Relaxed point defects in TaSnIr (F-43m)

Each is one defect in a periodic cell, named by the atoms that it adds and removes. Nearby atoms may have rearranged, and its site needn't be the most stable one. Unless it was free, the lattice is the bulk crystal's, which may come from another functional.

Sn in place of one Ta atom (Ir36Sn37Ta35, charge -1), relaxed in r2SCAN+rVV10:
108
Lattice="0 -6.1759 12.3518 12.3518 0 6.1759 -6.1759 12.3518 0" pbc="T T T"
Sn 0.001 0 0.001
Ir -1.543 4.639 1.545
Ir 1.587 1.59 1.587
Sn -0.001 -0.002 3.097
Ta 3.089 0.002 3.089
Sn 6.174 0.004 3.089
Ta 0.006 3.088 3.088
Sn 3.107 3.109 3.108
Ta -3.086 6.175 3.086
Sn 0.002 6.177 3.089
Ta 3.091 6.181 3.091
Sn -3.089 9.264 3.087
Ta 0 9.266 3.089
Ir 1.545 -1.544 4.637
Ir -1.543 1.546 4.634
Ir 4.636 1.551 4.639
Ir 1.548 4.64 4.638
Ir -1.544 7.722 4.632
Ir 4.63 7.719 4.631
Ir 1.538 10.809 4.633
Ta 0.003 -0.001 6.18
Sn 3.088 0.001 6.175
Ta 6.17 -0.002 6.177
Sn 9.252 0 6.176
Ta -3.085 3.086 6.169
Sn 0.004 3.087 6.172
Ta 3.091 3.088 6.181
Sn 6.18 3.091 6.177
Ta 9.266 3.088 6.173
Sn -3.088 6.174 6.174
Ta 0 6.176 6.175
Sn 3.088 6.18 6.181
Ta 6.177 6.17 6.178
Ta -3.09 9.262 6.176
Sn -0.002 9.263 6.177
Ta 3.088 9.263 6.181
Sn 6.175 9.252 6.176
Ir 4.628 -1.544 7.722
Ir 1.547 1.546 7.721
Ir 7.716 1.546 7.722
Ir -1.538 4.628 7.713
Ir 4.632 4.631 7.723
Ir -4.631 7.721 7.714
Ir 1.536 7.715 7.725
Ir 7.722 7.715 7.721
Ir 4.587 10.763 7.764
Sn -3.068 3.069 9.242
Ta -0.002 -3.09 9.264
Sn 3.084 -3.09 9.265
Sn 0.001 -0.003 9.261
Ta 3.089 -0.002 9.266
Sn 6.174 -0.002 9.264
Ta 9.264 -0.004 9.264
Ta 0.005 3.086 9.263
Sn 3.089 3.086 9.265
Ta 6.179 3.085 9.264
Sn 9.266 3.087 9.261
Ta -3.088 6.171 9.262
Sn -0.005 6.17 9.264
Ta 3.087 6.17 9.265
Sn 6.175 6.176 9.264
Sn 3.066 9.243 9.283
Ta -0.006 9.26 9.265
Ta 6.174 9.262 9.264
Ir 1.546 -1.537 10.807
Ir 7.712 -1.547 10.811
Ir -1.538 1.542 10.802
Ir 4.633 1.546 10.808
Ir -4.588 4.587 10.764
Ir 1.545 4.631 10.807
Ir 7.722 4.631 10.804
Ir -1.542 7.72 10.807
Ir 4.627 7.714 10.811
Sn -3.087 0.001 12.348
Sn 9.262 -0.002 12.344
Ta -3.087 3.086 12.349
Ta 6.178 6.173 12.345
Sn 0 -3.075 12.351
Ta 3.088 -3.088 12.356
Sn 6.168 -3.087 12.353
Ta 9.263 -3.09 12.351
Sn 12.347 -3.089 12.35
Ta 0.003 0.005 12.354
Sn 3.088 0.001 12.353
Ta 6.175 0 12.351
Sn -0.002 3.088 12.351
Ta 3.09 3.087 12.353
Sn 6.177 3.088 12.351
Sn -3.079 6.175 12.351
Ta 0.004 6.174 12.353
Sn 3.084 6.174 12.355
Ir 7.714 -4.627 13.892
Ir 4.636 -1.535 13.899
Ir 10.805 -1.538 13.89
Ir 1.546 1.549 13.897
Ir 7.724 1.542 13.888
Ir -1.54 4.633 13.897
Ir 4.631 4.631 13.891
Ta 6.176 -3.087 15.441
Sn 9.244 -3.069 15.42
Sn 6.177 0.007 15.438
Ta 9.265 0 15.438
Sn 3.087 3.092 15.441
Ta 6.18 3.088 15.44
Ta 3.089 6.177 15.441
Sn 6.175 6.176 15.428
Ir 10.765 -4.587 16.941
Ir 7.717 -1.538 16.98
